Relaxed point defects in In4Sn3O12 (P-1)

Each is one defect in a periodic cell, named by the atoms that it adds and removes. Nearby atoms may have rearranged, and its site needn't be the most stable one. Unless it was free, the lattice is the bulk crystal's, which may come from another functional.

One interstitial P atom (In24O72PSn18, charge +4, atomic moments summing to 0.7 μB), loosely relaxed in r2SCAN:
115
Lattice="-7.188 6.1931 -0.0089 2.095 2.4184 -12.0969 -11.3366 -6.1998 -0.0057" pbc="T T T"
O -10.025 -2.856 -11.662
O -7.825 -1.447 -11.671
O -4.828 3.658 -11.654
O -8.815 4.883 -11.684
O -2.574 4.882 -11.685
In -12.965 4.128 -11.561
O -11.006 3.446 -11.547
In -0.522 4.29 -11.449
In -6.749 4.542 -11.413
Sn -10.957 1.345 -10.962
O -13.021 1.637 -10.956
Sn -5.76 7.595 -10.967
O -6.975 1.339 -10.948
O -0.679 1.562 -10.856
O -10.586 -0.515 -10.163
O -5.453 5.766 -10.127
O -4.357 -0.291 -10.008
P -4.595 1.207 -9.899
In -9.687 4.38 -9.857
In -3.583 4.542 -9.898
In -8.753 -1.75 -9.835
O -3.391 2.102 -9.651
O -15.732 2.271 -9.682
O -9.608 2.192 -9.648
O -6.337 -2.331 -9.479
O -7.381 3.809 -9.442
O -1.325 3.854 -9.417
Sn -13.819 1.847 -9.06
Sn -7.719 1.818 -9.082
Sn -1.362 1.854 -8.96
O -5.565 1.438 -8.686
O -14.178 -0.118 -8.613
O -9.021 6.063 -8.609
O -7.827 -0.159 -8.537
O -11.904 1.357 -8.55
O 0.499 1.371 -8.477
In -11.652 -0.786 -8.263
In -6.436 5.402 -8.223
In -5.498 -1.003 -8.14
O -10.773 4.181 -7.998
O -4.567 4.168 -8.015
O -9.768 -1.95 -7.947
O -14.557 2.099 -7.15
In -10.562 2.235 -7.17
In -9.543 -3.918 -7.134
O -8.341 2.07 -7.14
O -2.236 2.108 -7.113
In -4.361 2.342 -6.995
Sn -14.783 -0.642 -6.69
Sn -9.647 5.499 -6.7
O -12.795 -1.325 -6.569
Sn -8.639 -0.712 -6.625
O -4.334 0.175 -6.6
O -7.639 4.846 -6.585
O -6.643 -1.4 -6.485
O -10.438 0.189 -6.461
O -5.289 6.355 -6.519
O -11.126 -3.989 -5.559
O -5.93 2.175 -5.554
O -9.772 3.706 -5.57
O -8.775 -2.503 -5.52
O -12.07 2.196 -5.524
O -3.613 3.791 -5.516
Sn -13.942 2.982 -5.42
Sn -7.764 3.076 -5.431
Sn -1.592 3.103 -5.418
O -1.883 0.287 -5.002
O -14.159 0.356 -4.996
In -11.99 0.135 -4.868
In -5.809 0.09 -4.932
O -7.975 0.25 -4.916
In -6.868 6.315 -4.912
O -6.641 4.349 -4.164
O -11.845 -1.813 -4.119
O -5.576 -1.833 -4.145
In -9.973 -3.037 -3.844
In -10.881 3.18 -3.827
In -4.763 3.196 -3.819
O -16.865 1.028 -3.577
O -7.417 -3.677 -3.519
O -8.441 2.499 -3.514
O -2.336 2.521 -3.547
O -4.616 0.982 -3.398
O -10.744 1.021 -3.323
Sn -14.962 0.54 -3.089
Sn -8.81 0.513 -3.062
Sn -2.584 0.537 -3.075
O -15.155 -1.466 -2.694
O -9.179 -1.464 -2.654
O -10.023 4.744 -2.688
O -0.647 0.138 -2.509
O -13.073 0.206 -2.362
In -6.535 -2.208 -2.323
In -12.934 -2.021 -2.281
In -7.674 4.149 -2.261
O -6.998 0.062 -2.158
O -11.127 -3.363 -1.954
O -11.928 2.949 -1.885
O -5.813 2.964 -1.942
Sn -10.705 -5.199 -1.162
O -15.797 0.768 -1.212
Sn -5.302 1.168 -1.213
O -3.271 0.815 -1.144
Sn -11.655 1.082 -1.118
O -9.32 0.712 -0.987
In -9.959 -2.079 -0.701
O -7.705 -2.515 -0.61
In -15.856 -1.784 -0.638
In -3.551 -1.715 -0.606
O -5.442 -0.789 -0.477
O -8.659 3.891 -0.455
O -13.776 -2.404 -0.426
O -11.606 -0.865 -0.417
O -6.424 5.241 -0.449
Sn -7.593 -0.513 -0.183

One interstitial Zn atom (In24O72Sn18Zn, charge +2), loosely relaxed in r2SCAN:
115
Lattice="-7.188 6.1931 -0.0089 2.095 2.4184 -12.0969 -11.3366 -6.1998 -0.0057" pbc="T T T"
O -9.954 -2.799 -11.818
O -4.844 3.356 -11.66
O -2.639 4.787 -11.656
O -7.839 -1.118 -11.585
O -11.056 3.377 -11.558
O -8.807 4.863 -11.649
In -5.747 -1.832 -11.478
In -0.663 3.985 -11.472
In -6.732 4.23 -11.449
Sn -5.715 7.522 -11.069
O -13.039 1.478 -10.967
Sn -4.714 1.365 -10.949
O -6.795 1.693 -10.894
O -0.604 1.668 -10.946
Sn -10.998 1.456 -10.737
O -10.525 -0.486 -10.221
O -4.452 -0.495 -10.166
O -5.444 5.703 -10.191
In -3.633 4.445 -9.856
O -15.751 2.225 -9.769
In -9.761 4.487 -9.833
In -8.602 -1.798 -9.748
O -3.354 2.26 -9.687
O -9.555 2.29 -9.567
O -6.406 -2.362 -9.455
O -7.422 3.906 -9.399
O -1.195 3.864 -9.411
Sn -13.857 1.81 -9.075
Sn -7.613 1.889 -9.002
Sn -1.452 1.86 -9.01
O -11.875 1.381 -8.664
O -14.172 -0.151 -8.6
O -7.947 -0.114 -8.563
O -1.85 -0.105 -8.581
O -5.696 1.401 -8.551
O 0.439 1.376 -8.484
In -11.619 -0.799 -8.289
In -5.477 -0.755 -8.259
In -6.474 5.441 -8.253
O -9.753 -1.985 -7.962
O -10.818 4.231 -7.963
O -4.628 4.239 -7.95
O -14.592 2.092 -7.159
In -10.553 2.288 -7.206
In -4.404 2.293 -7.16
In -9.586 -3.922 -7.123
O -8.381 2.088 -7.095
O -2.239 2.141 -7.123
Sn -14.815 -0.662 -6.667
Sn -8.629 -0.668 -6.667
Sn -9.664 5.512 -6.676
O -6.631 -1.36 -6.583
O -12.793 -1.315 -6.579
O -10.469 0.192 -6.595
O -7.645 4.871 -6.568
O -4.299 0.195 -6.528
O -5.302 6.396 -6.473
O -12.124 2.213 -5.635
O -5.934 2.219 -5.568
O -11.105 -3.978 -5.506
O -8.781 -2.47 -5.525
O -9.778 3.734 -5.538
O -3.605 3.777 -5.516
Sn -6.76 -3.122 -5.436
Sn -7.758 3.094 -5.429
Sn -1.608 3.082 -5.433
In -11.989 0.136 -4.981
O -14.171 0.316 -4.952
O -7.995 0.267 -4.972
O -1.854 0.322 -5
In -5.829 0.12 -4.945
In -6.87 6.319 -4.899
O -11.825 -1.801 -4.142
O -5.611 -1.825 -4.148
O -6.605 4.375 -4.142
In -10.952 3.163 -3.854
In -9.956 -2.986 -3.814
In -4.756 3.165 -3.84
O -10.673 1.037 -3.618
O -7.402 -3.636 -3.503
O -4.549 1.003 -3.537
O -8.383 2.515 -3.517
O -2.302 2.527 -3.54
O -16.887 1.029 -3.446
Sn -2.626 0.521 -3.095
Sn -8.784 0.551 -3.088
Sn -14.906 0.598 -3.035
O -9.047 -1.452 -2.683
O -10.004 4.698 -2.705
O -15.172 -1.423 -2.647
O -0.684 0.121 -2.53
In -12.981 -1.99 -2.362
O -6.89 0.146 -2.393
O -13.012 0.18 -2.343
In -7.663 4.117 -2.273
In -6.604 -2.034 -2.242
O -11.061 -3.305 -1.887
O -11.982 2.9 -1.915
O -5.783 2.909 -1.931
Sn -10.579 -5.242 -1.367
O -9.632 0.744 -1.154
O -3.431 0.734 -1.203
Sn -5.514 1.047 -1.153
O -15.727 0.929 -1.14
Sn -11.711 1.08 -1.035
In -15.831 -1.952 -0.622
In -3.501 -1.826 -0.648
In -9.568 -1.563 -0.621
O -13.735 -2.652 -0.516
O -8.617 3.738 -0.457
O -6.373 5.229 -0.548
O -7.593 -2.374 -0.44
O -5.381 -0.94 -0.433
O -11.613 -0.982 -0.276
Zn -11.834 -3.097 -0.007

One interstitial S atom (In24O72SSn18, charge -2), relaxed in r2SCAN:
115
Lattice="-7.188 6.1931 -0.0089 2.095 2.4184 -12.0969 -11.3366 -6.1998 -0.0057" pbc="T T T"
O -10.915 3.188 -11.797
O -8.824 4.823 -11.668
O -2.579 5.008 -11.662
O -10.071 -2.871 -11.597
O -7.634 -1.945 -11.606
O -4.663 3.471 -11.647
In -12.806 4.069 -11.497
In -6.685 4.173 -11.45
In -0.597 4.27 -11.428
O -6.593 1.911 -11.073
Sn -4.684 1.299 -11.025
Sn -5.807 7.506 -10.984
S -8.804 0.344 -10.937
Sn -11.006 1.306 -10.866
O -0.722 1.541 -10.913
O -13.038 1.696 -10.888
O -4.464 -0.588 -10.217
O -5.506 5.65 -10.165
O -11.177 -0.533 -10.06
In -3.595 4.422 -9.895
In -8.704 -1.861 -9.804
In -9.803 4.454 -9.85
O -15.821 2.139 -9.609
O -3.487 2.133 -9.618
O -9.872 2.372 -9.389
O -7.521 3.814 -9.42
O -1.436 3.783 -9.364
O -6.414 -2.361 -9.32
Sn -7.765 1.779 -9.111
Sn -13.88 1.834 -8.991
Sn -1.534 1.809 -9.027
O -14.273 -0.154 -8.592
O -5.842 1.327 -8.563
O -9.056 6.033 -8.601
O 0.371 1.339 -8.527
O -7.967 -0.193 -8.375
O -12.078 1.339 -8.313
In -6.547 5.383 -8.295
In -11.761 -0.822 -8.154
In -5.569 -0.779 -8.226
O -9.855 -1.989 -7.978
O -4.674 4.175 -7.99
O -10.896 4.312 -7.88
In -9.619 -3.941 -7.212
In -4.468 2.243 -7.231
In -10.612 2.311 -7.204
O -2.274 2.016 -7.086
O -14.667 2.142 -7.113
O -8.435 2.15 -7.137
Sn -14.879 -0.729 -6.704
Sn -2.523 -0.63 -6.659
Sn -8.697 -0.691 -6.585
O -7.687 4.895 -6.581
O -5.355 6.349 -6.574
O -12.881 -1.395 -6.535
O -6.63 -1.354 -6.461
O -10.512 0.183 -6.465
O -4.345 0.24 -6.488
O -11.125 -3.991 -5.604
O -5.966 2.245 -5.576
O -8.824 -2.45 -5.523
O -12.131 2.248 -5.522
Sn -7.788 3.111 -5.459
O -3.633 3.704 -5.547
O -9.794 3.782 -5.527
Sn -6.781 -3.12 -5.418
Sn -1.618 3.044 -5.418
O -14.234 0.34 -5.099
O -7.999 0.362 -4.972
In -6.87 6.336 -4.965
In -5.836 0.157 -4.887
O -1.851 0.3 -4.946
In -12.04 0.177 -4.846
O -11.745 -1.816 -4.195
O -6.625 4.423 -4.161
O -5.6 -1.775 -4.101
In -4.797 3.204 -3.86
In -9.911 -3.018 -3.822
In -10.935 3.248 -3.85
O -16.861 1.018 -3.632
O -10.624 1.118 -3.562
O -4.457 1.086 -3.574
O -7.449 -3.625 -3.531
O -2.118 2.532 -3.479
O -8.363 2.613 -3.536
Sn -14.955 0.537 -3.176
Sn -8.705 0.644 -3.068
Sn -2.565 0.583 -3.023
O -15.077 -1.5 -2.791
O -8.846 -1.392 -2.762
O -13.015 0.345 -2.707
O -10.007 4.775 -2.646
O -0.643 0.177 -2.393
O -6.769 0.257 -2.439
In -12.757 -1.95 -2.297
In -6.635 -1.991 -2.26
In -7.635 4.182 -2.227
O -10.809 -3.328 -1.893
O -11.979 2.988 -1.948
O -5.779 2.993 -1.948
O -11.321 -0.798 -1.268
O -15.665 0.607 -1.279
Sn -11.592 1.133 -1.301
O -3.397 0.896 -1.154
O -9.446 1.094 -1.246
Sn -10.598 -5.192 -1.107
Sn -5.45 1.164 -1.125
In -9.559 -1.765 -0.774
In -15.779 -1.718 -0.687
In -10.693 4.317 -0.61
O -7.599 -2.547 -0.478
O -13.699 -2.301 -0.467
O -5.391 -0.929 -0.479
O -8.613 3.769 -0.433
O -6.41 5.218 -0.431

One interstitial S atom (In24O72SSn18), loosely relaxed in r2SCAN:
115
Lattice="-7.188 6.1931 -0.0089 2.095 2.4184 -12.0969 -11.3366 -6.1998 -0.0057" pbc="T T T"
O 1.142 3.081 -12.003
O -7.76 -1.474 -11.77
O -11.001 3.442 -11.803
O -8.815 4.878 -11.684
O -4.863 3.347 -11.588
O -2.63 4.891 -11.636
In -12.894 4.24 -11.533
In -0.552 4.228 -11.513
In -6.749 4.27 -11.462
Sn -10.933 1.496 -11.183
Sn -5.771 7.487 -11.074
S -9.491 -0.689 -10.989
Sn -4.781 1.326 -10.935
O -6.891 1.53 -10.942
O -0.68 1.49 -10.892
O -12.992 1.698 -10.948
O -4.452 -0.541 -10.17
O -5.471 5.674 -10.187
O -11.072 -0.258 -10.14
In -3.62 4.416 -9.86
In -9.766 4.46 -9.88
O -15.692 2.119 -9.791
O -9.658 2.247 -9.737
O -3.401 2.223 -9.649
O -6.321 -2.372 -9.383
In -8.407 -1.988 -9.437
O -7.458 3.847 -9.436
O -1.191 3.843 -9.439
Sn -7.71 1.83 -9.069
Sn -13.787 1.749 -9.044
Sn -1.459 1.855 -9.034
O -14.206 -0.19 -8.585
O -5.743 1.403 -8.626
O -9.007 6.064 -8.601
O 0.451 1.388 -8.5
O -7.915 -0.125 -8.396
O -12.012 1.339 -8.279
In -6.52 5.431 -8.28
In -11.683 -0.799 -8.178
In -5.46 -0.743 -8.23
O -10.788 4.225 -7.968
O -4.664 4.223 -7.966
O -9.823 -1.968 -7.852
O -14.657 2.227 -7.208
O -8.449 2.16 -7.158
In -4.415 2.278 -7.222
In -9.627 -3.947 -7.079
O -2.236 2.131 -7.132
In -10.602 2.299 -7.128
Sn -14.852 -0.704 -6.668
Sn -9.651 5.53 -6.695
Sn -8.657 -0.658 -6.552
O -4.299 0.203 -6.575
O -7.65 4.872 -6.572
O -6.617 -1.352 -6.52
O -12.839 -1.342 -6.526
O -5.331 6.366 -6.496
O -10.469 0.204 -6.428
O -5.958 2.216 -5.631
O -11.121 -3.978 -5.52
O -8.771 -2.447 -5.474
O -12.114 2.25 -5.501
O -3.62 3.735 -5.534
O -9.785 3.768 -5.525
Sn -6.768 -3.129 -5.41
Sn -7.766 3.092 -5.449
Sn -1.613 3.07 -5.416
O -14.212 0.413 -5.06
O -1.863 0.342 -5.013
In -5.813 0.144 -4.938
In -12.029 0.177 -4.853
O -7.984 0.359 -4.938
In -6.879 6.331 -4.872
O -11.769 -1.787 -4.161
O -6.6 4.372 -4.167
O -5.622 -1.774 -4.117
In -9.921 -2.983 -3.796
In -4.768 3.181 -3.844
In -10.939 3.254 -3.83
O -4.46 1.068 -3.659
O -16.845 1.064 -3.557
O -7.397 -3.616 -3.479
O -10.664 1.094 -3.476
O -8.394 2.581 -3.524
O -2.197 2.554 -3.495
Sn -14.935 0.579 -3.1
Sn -2.592 0.579 -3.072
Sn -8.722 0.614 -3.023
O -15.144 -1.441 -2.759
O -8.979 -1.399 -2.671
O -9.991 4.779 -2.663
O -12.992 0.248 -2.572
O -0.614 0.185 -2.6
O -6.799 0.226 -2.406
In -12.805 -1.981 -2.3
In -7.631 4.178 -2.264
In -6.64 -1.976 -2.227
O -10.965 -3.254 -1.93
O -5.783 2.924 -1.934
O -11.978 3.012 -1.94
Sn -11.6 1.157 -1.26
Sn -10.647 -5.162 -1.213
O -15.714 0.758 -1.206
O -9.509 0.892 -1.156
O -3.458 0.859 -1.201
Sn -5.518 1.109 -1.056
In -15.835 -1.798 -0.679
In -9.695 -1.82 -0.653
O -11.562 -0.818 -0.654
In -3.516 -1.794 -0.615
O -6.385 5.218 -0.561
O -13.797 -2.366 -0.516
O -8.614 3.733 -0.485
O -7.615 -2.428 -0.441
O -5.414 -0.909 -0.404

One interstitial S atom (In24O72SSn18, charge +2), loosely relaxed in r2SCAN:
115
Lattice="-7.188 6.1931 -0.0089 2.095 2.4184 -12.0969 -11.3366 -6.1998 -0.0057" pbc="T T T"
O -7.736 -1.497 -11.862
O -9.986 -2.307 -11.849
O -10.986 3.351 -11.742
O -8.815 4.902 -11.677
O -4.903 3.291 -11.594
O -2.755 4.917 -11.63
In -12.851 4.225 -11.533
In -6.77 4.23 -11.468
In -0.755 4.208 -11.477
S -9.271 -1.028 -11.127
Sn -10.94 1.35 -11.139
Sn -4.779 1.28 -10.957
O -0.522 1.806 -11.01
Sn -5.733 7.411 -10.98
O -6.897 1.414 -10.915
O -13.002 1.582 -10.95
O -4.44 -0.577 -10.187
O -10.882 -0.531 -10.242
O -5.49 5.598 -10.159
In -9.764 4.384 -9.895
O -15.688 2.109 -9.815
O -9.623 2.133 -9.757
In -3.653 4.36 -9.826
O -3.379 2.164 -9.693
O -7.48 3.805 -9.451
O -6.278 -2.411 -9.416
O -1.322 3.855 -9.395
In -8.342 -2.063 -9.223
Sn -13.766 1.697 -9.063
Sn -7.688 1.807 -9.047
Sn -1.457 1.845 -9.038
O -14.265 -0.19 -8.565
O -5.733 1.361 -8.601
O 0.475 1.36 -8.583
O -8.972 6.042 -8.64
O -8.005 -0.135 -8.418
O -11.926 1.275 -8.444
In -6.544 5.376 -8.272
In -11.669 -0.838 -8.211
In -5.416 -0.771 -8.237
O -10.762 4.195 -7.988
O -4.684 4.173 -7.947
O -9.875 -2.011 -7.817
O -14.669 2.315 -7.289
In -4.419 2.241 -7.182
In -10.609 2.263 -7.155
In -9.646 -3.99 -7.075
O -8.451 2.126 -7.149
O -2.224 2.086 -7.127
Sn -14.866 -0.755 -6.665
Sn -9.642 5.509 -6.701
O -4.288 0.17 -6.559
O -7.661 4.845 -6.571
O -12.849 -1.358 -6.547
O -6.631 -1.319 -6.542
Sn -8.674 -0.624 -6.529
O -5.345 6.345 -6.497
O -10.498 0.191 -6.443
O -12.141 2.229 -5.562
O -5.968 2.217 -5.604
O -11.115 -4.003 -5.511
O -8.764 -2.442 -5.496
O -9.801 3.74 -5.532
O -3.628 3.706 -5.523
Sn -6.772 -3.118 -5.435
Sn -7.795 3.061 -5.434
Sn -1.616 3.063 -5.418
O -14.239 0.411 -5.087
O -1.866 0.307 -4.991
In -5.819 0.137 -4.934
In -12.044 0.162 -4.87
O -7.99 0.399 -4.94
In -6.898 6.309 -4.893
O -11.793 -1.797 -4.175
O -5.627 -1.794 -4.134
O -6.651 4.378 -4.146
In -9.929 -2.948 -3.839
In -10.948 3.229 -3.833
In -4.812 3.19 -3.836
O -4.508 1.077 -3.615
O -7.421 -3.64 -3.507
O -16.891 1.028 -3.481
O -10.682 1.077 -3.49
O -2.198 2.54 -3.502
O -8.436 2.585 -3.494
Sn -14.91 0.558 -3.123
Sn -2.631 0.586 -3.075
Sn -8.744 0.618 -3.031
O -15.185 -1.445 -2.759
O -8.943 -1.395 -2.728
O -10.015 4.777 -2.653
O -12.99 0.205 -2.569
O -0.7 0.192 -2.475
O -6.826 0.225 -2.404
In -12.82 -2.018 -2.289
In -7.699 4.187 -2.254
In -6.632 -1.996 -2.246
O -10.921 -3.207 -1.973
O -11.986 2.973 -1.938
O -5.837 2.979 -1.901
Sn -10.524 -5.132 -1.423
O -15.654 0.709 -1.2
O -3.482 0.883 -1.194
Sn -11.648 1.111 -1.234
O -9.555 0.791 -1.133
Sn -5.563 1.117 -1.072
In -15.895 -1.763 -0.682
In -9.653 -1.721 -0.724
In -3.52 -1.793 -0.615
O -11.591 -0.893 -0.614
O -7.614 -2.461 -0.47
O -13.834 -2.415 -0.517
O -6.496 5.376 -0.473
O -5.406 -0.914 -0.42
O -8.619 3.734 -0.433

One interstitial S atom (In24O72SSn18, charge +4), relaxed in r2SCAN:
115
Lattice="-7.188 6.1931 -0.0089 2.095 2.4184 -12.0969 -11.3366 -6.1998 -0.0057" pbc="T T T"
O -4.162 7.77 -12.043
O -10.919 3.377 -11.721
O -4.69 3.417 -11.698
O -8.768 4.827 -11.664
O -10.102 -2.769 -11.503
O -7.721 -1.44 -11.522
In -12.858 4.122 -11.537
In -6.669 4.222 -11.525
In -0.653 4.414 -11.424
O -2.611 5.512 -11.241
Sn -4.744 1.238 -11.068
Sn -10.849 1.387 -11.102
O -6.783 1.599 -10.976
O -0.843 1.559 -10.97
O -12.909 1.854 -11.05
Sn -6.008 7.578 -10.88
O -4.563 -0.621 -10.161
O -10.785 -0.392 -10.092
Sn -14.458 0.986 -10.11
O -5.251 5.805 -10.099
In -8.931 -1.717 -9.853
In -3.628 4.208 -9.866
In -9.766 4.427 -9.881
O -3.474 2.074 -9.706
O -9.631 2.195 -9.616
O -15.886 2.241 -9.513
O -1.347 3.791 -9.452
O -7.351 3.856 -9.494
O -13.573 3.614 -9.185
Sn -7.637 1.848 -9.074
Sn -1.556 1.785 -9.042
O -7.997 -0.169 -8.652
O 0.385 1.357 -8.661
O -14.067 -0.224 -8.556
O -9.015 6.017 -8.601
O -5.765 1.413 -8.47
O -12.242 1.647 -8.493
In -11.786 -0.829 -8.253
In -6.468 5.395 -8.305
In -5.413 -0.639 -8.18
O -9.872 -1.961 -7.961
S -13.071 2.822 -7.974
O -10.737 4.246 -7.954
O -4.606 4.177 -7.951
In -9.602 -3.923 -7.281
O -14.336 2.22 -7.295
O -2.259 2.029 -7.106
O -8.334 2.119 -7.129
In -10.455 2.334 -7.128
In -4.435 2.269 -7.091
Sn -14.815 -0.744 -6.669
Sn -8.674 -0.669 -6.719
O -10.541 0.246 -6.682
O -5.243 6.443 -6.656
Sn -2.434 -0.611 -6.635
O -7.599 4.904 -6.569
O -12.82 -1.386 -6.531
O -6.654 -1.257 -6.538
O -4.288 0.192 -6.441
O -11.1 -3.989 -5.653
O -8.723 -2.566 -5.63
O -12.092 2.237 -5.511
O -5.95 2.213 -5.479
O -3.601 3.703 -5.502
O -9.753 3.776 -5.524
Sn -1.586 3.018 -5.404
Sn -7.761 3.117 -5.416
Sn -6.723 -3.056 -5.305
O -14.184 0.417 -5.085
O -8.111 0.29 -5.012
In -6.8 6.334 -4.996
In -12.016 0.13 -4.93
In -5.886 0.155 -4.855
O -1.798 0.314 -4.886
O -11.735 -1.831 -4.167
O -5.583 -1.775 -4.108
O -6.658 4.408 -4.111
In -9.897 -3.041 -3.855
In -10.894 3.205 -3.822
In -4.805 3.195 -3.827
O -16.828 1.042 -3.678
O -7.393 -3.631 -3.455
O -10.729 1.018 -3.518
O -8.453 2.54 -3.518
O -2.16 2.531 -3.453
O -4.521 1.048 -3.413
Sn -8.818 0.53 -3.1
Sn -14.939 0.571 -3.139
Sn -2.546 0.6 -2.953
O -15.125 -1.449 -2.831
O -8.992 -1.478 -2.691
O -6.876 0.184 -2.561
O -10.002 4.797 -2.607
O -13.029 0.169 -2.449
In -12.719 -2.021 -2.269
In -7.737 4.132 -2.25
In -6.625 -2.031 -2.233
O -0.648 0.125 -2.165
O -11.949 2.934 -1.951
O -10.905 -3.306 -1.852
O -5.801 3.013 -1.835
Sn -5.526 1.039 -1.339
O -15.809 0.723 -1.241
O -9.513 0.869 -1.199
Sn -11.603 1.078 -1.215
O -3.499 1.06 -1.052
Sn -10.672 -5.116 -0.949
In -15.793 -1.684 -0.861
In -9.639 -1.893 -0.644
O -5.446 -0.958 -0.576
In -10.739 4.282 -0.624
O -7.597 -2.54 -0.464
O -13.751 -2.36 -0.486
O -11.485 -0.929 -0.498
O -8.578 3.794 -0.373

One interstitial S atom (In24O72SSn18, charge +6), relaxed in r2SCAN:
115
Lattice="-7.188 6.1931 -0.0089 2.095 2.4184 -12.0969 -11.3366 -6.1998 -0.0057" pbc="T T T"
S -9.747 -0.689 -12.097
O -9.883 -2.347 -11.916
O -2.607 4.828 -11.666
O -8.806 4.919 -11.682
O -10.916 3.304 -11.632
O -4.822 3.364 -11.639
O -8.198 -0.801 -11.535
In -0.728 3.873 -11.484
In -12.766 4.331 -11.525
In -6.742 4.174 -11.433
O -12.96 1.395 -11.035
O -0.504 1.737 -10.982
Sn -4.68 1.372 -10.916
O -6.771 1.741 -10.889
Sn -5.732 7.338 -10.945
Sn -10.959 1.504 -10.641
O -10.353 -0.498 -10.533
O -4.396 -0.521 -10.194
O -5.403 5.58 -10.13
O -15.719 2.222 -9.88
O -3.237 2.267 -9.761
In -3.592 4.408 -9.837
In -9.673 4.509 -9.821
In -8.511 -1.829 -9.691
O -6.369 -2.396 -9.586
O -9.496 2.288 -9.551
O -7.438 3.909 -9.377
O -1.109 3.878 -9.407
Sn -13.84 1.75 -9.119
Sn -7.559 1.891 -8.98
Sn -1.401 1.865 -8.976
O -11.822 1.287 -8.71
O -14.125 -0.185 -8.568
O -7.904 -0.115 -8.595
O 0.531 1.343 -8.592
O -5.614 1.407 -8.617
O -8.992 6.105 -8.565
In -5.43 -0.761 -8.283
In -11.681 -0.853 -8.166
In -6.45 5.391 -8.2
O -9.78 -1.952 -8.015
O -10.8 4.211 -7.992
O -4.596 4.219 -7.915
In -9.578 -3.919 -7.151
O -14.578 2.126 -7.239
In -10.538 2.283 -7.194
O -8.364 2.013 -7.073
O -2.226 2.185 -7.14
In -4.401 2.282 -7.122
Sn -8.618 -0.62 -6.697
Sn -9.67 5.512 -6.679
O -6.622 -1.338 -6.636
Sn -14.837 -0.702 -6.609
O -10.487 0.184 -6.569
O -12.826 -1.335 -6.485
O -4.298 0.193 -6.536
O -7.654 4.867 -6.542
O -5.302 6.406 -6.453
O -8.761 -2.462 -5.617
O -12.137 2.191 -5.65
O -5.953 2.212 -5.561
O -9.785 3.732 -5.562
O -11.101 -3.98 -5.533
Sn -6.751 -3.096 -5.492
O -3.629 3.741 -5.459
Sn -1.633 3.023 -5.397
Sn -7.769 3.087 -5.426
In -12.008 0.122 -4.951
In -5.848 0.122 -4.975
O -8.024 0.216 -4.953
O -1.886 0.391 -5.021
O -14.197 0.268 -4.87
In -6.9 6.315 -4.909
O -5.655 -1.815 -4.179
O -11.808 -1.845 -4.087
O -6.64 4.386 -4.11
In -9.907 -2.944 -3.937
In -10.989 3.205 -3.904
In -4.823 3.164 -3.813
O -7.462 -3.613 -3.533
O -4.638 0.996 -3.479
O -10.782 1.061 -3.504
O -8.446 2.491 -3.54
O -2.348 2.518 -3.499
O -16.954 1.11 -3.398
Sn -8.849 0.539 -3.118
Sn -2.693 0.512 -3.114
Sn -14.935 0.645 -2.991
O -9.143 -1.475 -2.69
O -10 4.687 -2.727
O -15.218 -1.402 -2.515
O -0.756 0.116 -2.541
In -13.077 -1.968 -2.41
In -6.66 -2.004 -2.258
O -7.017 0.137 -2.326
In -7.767 4.087 -2.281
O -13.057 0.174 -2.229
O -12.036 3.018 -1.973
O -5.857 2.924 -1.901
O -11.234 -3.297 -1.566
Sn -10.629 -5.3 -1.458
O -3.482 0.66 -1.206
Sn -5.571 1.033 -1.174
Sn -11.709 1.259 -1.157
O -9.749 0.666 -1.113
O -15.816 0.995 -1.072
In -3.511 -1.771 -0.662
O -13.389 -2.996 -0.564
In -16.013 -1.932 -0.585
In -9.525 -1.47 -0.613
O -6.526 5.292 -0.47
O -7.646 -2.426 -0.431
O -5.43 -0.96 -0.449
O -8.636 3.677 -0.421
O -11.706 -1.448 -0.183
